Relaxed surfaces of P2O5 (P321)

Miller indices refer to the conventional cell with roughly a = 4.3 Å, c = 8.0 Å. A slab's termination, or an adsorbate's site, needn't be the most stable one. Unless it was free, the lattice is the bulk crystal's, which may come from another functional.

A (0001) slab (40 O and 16 P atoms), relaxed in r2SCAN:
56
Lattice="4.5473 0 0 0 7.8761 0 0 0 29.3256" pbc="T T F"
O 0.738 5.937 6.737
O 2.073 0.362 6.911
O 0.396 2.762 6.925
P 1.065 7.256 7.243
P 0.014 3.154 8.25
O 4.532 7.688 8.324
O 3.066 3.69 8.363
O 0.779 4.331 9.009
O 0.174 2.073 9.408
P 2.281 4.597 9.383
O 2.578 6.014 9.398
P 4.006 0.655 9.53
O 2.579 0.823 9.671
O 2.511 3.811 10.726
O 0.206 7.837 10.73
P 0.179 0.003 12.308
P 2.464 3.927 12.312
O 3.286 0.246 12.711
O 1.118 1.122 12.704
O 2.973 2.563 12.713
O 1.016 4.192 12.665
O 3.39 5.066 12.684
O 0.689 6.507 12.701
P 2.457 1.309 13.837
P 0.182 5.259 13.829
O 4.208 3.94 14.647
O 3.854 1.513 14.67
O 1.58 2.425 14.655
O 1.58 5.451 14.66
O 3.854 6.363 14.666
O 1.935 7.874 14.679
P 0.183 2.629 15.489
P 2.456 6.556 15.497
O 0.699 1.375 16.613
O 3.392 2.816 16.621
O 1.013 3.692 16.615
O 2.962 5.308 16.625
O 1.117 6.748 16.642
O 3.29 7.622 16.66
P 0.19 0.011 17.013
P 2.453 3.935 17.017
O 0.237 0.127 18.599
O 2.48 3.977 18.596
O 0.306 3.115 19.654
P 1.733 3.283 19.796
O 2.447 1.865 19.917
O 0.304 5.8 19.927
P 0.007 7.217 19.943
O 3.052 7.483 20.316
O 0.793 0.249 20.963
O 2.259 4.126 21.002
P 2.288 0.784 21.075
P 3.339 4.558 22.083
O 2.67 1.176 22.401
O 4.346 3.576 22.415
O 3.011 5.877 22.588
